Relaxed structures: Y4Ir4Ga

One point defect at a time was put into Y4Ir4Ga: Y vacancy (6-fold site); Ga-on-Ir antisite (10-fold site); Ir interstitial. The perfect cell has 27 atoms. Its lattice was held, and the atoms relaxed.

Y4Ir4Ga (C2/m), relaxed in r2SCAN:
{"group": "C2/m", "cell": {"a": 10.403, "b": 4.085, "c": 9.492, "beta": 110.9}, "sites": [["Ga", "2a", 0, 0, 0], ["Ir", "4i", 0.042, 0.5, 0.8641], ["Ir", "4i", 0.11, 0.5, 0.6217], ["Y", "4i", 0.1088, 0, 0.3864], ["Y", "4i", 0.2462, 0, 0.8355]]}

Y4Ir4Ga (C2/m), relaxed in PBEsol:
{"group": "C2/m", "cell": {"a": 10.299, "b": 4.056, "c": 9.411, "beta": 110.76}, "sites": [["Ga", "2a", 0, 0, 0], ["Ir", "4i", 0.042, 0.5, 0.8635], ["Ir", "4i", 0.1111, 0.5, 0.6214], ["Y", "4i", 0.1086, 0, 0.3868], ["Y", "4i", 0.2467, 0, 0.8358]]}

A neutral Y vacancy (6-fold site) in Y4Ir4Ga (C2/m), 27-atom cell, relaxed in r2SCAN:
26
Lattice="-5.2015 -6.1272 0.0043 -5.2015 6.1272 0.0043 3.3781 0 -8.8701" pbc="T T T"
Ir -2.709 -4.112 -7.664
Ir -2.709 4.112 -7.664
Ir -2.604 0 -7.631
Y -4.881 -1.979 -7.462
Y -4.881 1.979 -7.462
Y 0.282 0 -7.395
Ir -4.234 -4.015 -5.514
Y -7.207 0 -5.464
Ir -4.275 0 -5.455
Ir -4.234 4.015 -5.514
Y -1.98 -2.007 -5.441
Y -1.98 2.007 -5.441
Ir -2.905 -3.99 -3.373
Ir -2.75 0 -3.372
Y 0.278 0 -3.375
Ir -2.905 3.99 -3.373
Y -5.103 -1.954 -3.33
Y -5.103 1.954 -3.33
Y -2.083 -1.991 -1.468
Y -2.083 1.991 -1.468
Ir -4.334 -4.037 -1.246
Ir -4.334 4.037 -1.246
Ir -4.25 0 -1.122
Ga -5.233 -2.048 -0.012
Ga -10.368 0 -0.041
Ga -5.233 2.048 -0.012

A neutral Y vacancy (6-fold site) in Y4Ir4Ga (C2/m), 27-atom cell, relaxed in PBEsol:
26
Lattice="-5.1496 -6.0836 -0.0004 -5.1496 6.0836 -0.0004 3.3364 0 -8.7996" pbc="T T T"
Ir -2.694 -4.079 -7.602
Ir -2.601 0 -7.568
Ir -2.694 4.079 -7.602
Y -4.852 -1.972 -7.412
Y -4.852 1.972 -7.412
Y 0.265 0 -7.34
Ir -4.211 -3.988 -5.468
Ir -4.211 3.988 -5.468
Y -1.969 -2.001 -5.399
Y -7.14 0 -5.416
Ir -4.236 0 -5.425
Y -1.969 2.001 -5.399
Ir -2.849 -3.973 -3.351
Y 0.261 0 -3.357
Ir -2.849 3.973 -3.351
Y -5.048 -1.946 -3.314
Ir -2.717 0 -3.348
Y -5.048 1.946 -3.314
Y -2.056 -1.982 -1.453
Y -2.056 1.982 -1.453
Ir -4.281 -4.011 -1.239
Ir -4.281 4.011 -1.239
Ir -4.202 0 -1.132
Ga -5.192 -2.025 -0.025
Ga -10.264 0 -0.048
Ga -5.192 2.025 -0.025

A neutral Ga-on-Ir antisite (10-fold site) in Y4Ir4Ga (C2/m), 27-atom cell, relaxed in r2SCAN:
27
Lattice="-5.2015 -6.1272 0.0043 -5.2015 6.1272 0.0043 3.3781 0 -8.8701" pbc="T T T"
Ga 3.362 0 -8.845
Ir -2.721 -4.069 -7.662
Ir -2.721 4.069 -7.662
Ga -2.659 0 -7.64
Y -4.96 -2.065 -7.405
Y 0.353 0 -7.389
Y -4.96 2.065 -7.405
Ir -4.257 0 -5.572
Ir -4.23 -4.07 -5.493
Ir -4.23 4.07 -5.493
Y -1.984 -2.024 -5.395
Y -7.189 0 -5.425
Y -1.984 2.024 -5.395
Ir -2.773 -4.076 -3.363
Y -5.014 -2.002 -3.423
Y 0.149 0 -3.427
Y -5.014 2.002 -3.423
Ir -2.773 4.076 -3.363
Ir -2.769 0 -3.322
Y -2.11 -2.042 -1.455
Y -7.33 0 -1.508
Y -2.11 2.042 -1.455
Ir -4.31 -4.144 -1.229
Ir -4.31 4.144 -1.229
Ir -4.393 0 -1.11
Ga -5.191 -2.113 -0.056
Ga -5.191 2.113 -0.056

A neutral Ga-on-Ir antisite (10-fold site) in Y4Ir4Ga (C2/m), 27-atom cell, relaxed in PBEsol:
27
Lattice="-5.1496 -6.0836 -0.0004 -5.1496 6.0836 -0.0004 3.3364 0 -8.7996" pbc="T T T"
Ga 3.322 0 -8.773
Ir -2.703 -4.04 -7.598
Ga -2.654 0 -7.575
Ir -2.703 4.04 -7.598
Y -4.923 -2.051 -7.354
Y -4.923 2.051 -7.354
Y 0.337 0 -7.341
Ir -4.212 -4.043 -5.455
Ir -4.226 0 -5.527
Ir -4.212 4.043 -5.455
Y -1.973 -2.018 -5.355
Y -7.13 0 -5.387
Y -1.973 2.018 -5.355
Y -4.966 -1.997 -3.406
Y 0.147 0 -3.403
Y -4.966 1.997 -3.406
Ir -2.733 -4.048 -3.34
Ir -2.741 0 -3.305
Ir -2.733 4.048 -3.34
Y -7.246 0 -1.503
Y -2.082 -2.033 -1.444
Y -2.082 2.033 -1.444
Ir -4.268 -4.111 -1.228
Ir -4.268 4.111 -1.228
Ir -4.328 0 -1.127
Ga -5.139 -2.087 -0.054
Ga -5.139 2.087 -0.054

A neutral Ir interstitial in Y4Ir4Ga (C2/m), 27-atom cell, relaxed in r2SCAN:
28
Lattice="-5.2015 -6.1272 0.0043 -5.2015 6.1272 0.0043 3.3781 0 -8.8701" pbc="T T T"
Ir -5.562 0 -7.832
Ir -2.634 -4.201 -7.733
Ir -2.843 0 -7.733
Ir -2.634 4.201 -7.733
Y 0.278 0 -7.466
Y -4.88 -2.448 -7.41
Y -4.88 2.448 -7.41
Ir -4.274 -4.201 -5.453
Y -2.082 -1.997 -5.474
Y -7.164 0 -5.462
Ir -4.222 0 -5.466
Y -2.082 1.997 -5.474
Ir -4.274 4.201 -5.453
Y 0.09 0 -3.47
Ir -2.802 -4.1 -3.395
Y -5.08 -2.075 -3.425
Y -5.08 2.075 -3.425
Ir -2.802 4.1 -3.395
Ir -2.872 0 -3.31
Y -2.177 -2.129 -1.534
Y -7.381 0 -1.471
Y -2.177 2.129 -1.534
Ir -4.381 -4.068 -1.221
Ir -4.383 0 -1.189
Ir -4.381 4.068 -1.221
Ga -0.465 0 -0.502
Ga -5.291 -2.038 -0.001
Ga -5.291 2.038 -0.001

A neutral Ir interstitial in Y4Ir4Ga (C2/m), 27-atom cell, relaxed in PBEsol:
28
Lattice="-5.1496 -6.0836 -0.0004 -5.1496 6.0836 -0.0004 3.3364 0 -8.7996" pbc="T T T"
Ir -5.542 0 -7.827
Ir -2.604 -4.195 -7.651
Ir -2.826 0 -7.677
Ir -2.604 4.195 -7.651
Y 0.248 0 -7.414
Y -4.832 -2.422 -7.343
Y -4.832 2.422 -7.343
Ir -4.237 -4.181 -5.421
Y -2.059 -1.979 -5.43
Y -7.095 0 -5.414
Ir -4.208 0 -5.446
Y -2.059 1.979 -5.43
Ir -4.237 4.181 -5.421
Ir -2.768 -4.072 -3.369
Y -5.023 -2.067 -3.413
Y 0.092 0 -3.433
Y -5.023 2.067 -3.413
Ir -2.768 4.072 -3.369
Ir -2.834 0 -3.296
Y -2.165 -2.133 -1.519
Y -7.274 0 -1.473
Y -2.165 2.133 -1.519
Ir -4.33 -4.074 -1.204
Ir -4.327 0 -1.19
Ir -4.33 4.074 -1.204
Ga -0.543 0 -0.522
Ga -5.235 -2.04 -0.006
Ga -5.235 2.04 -0.006
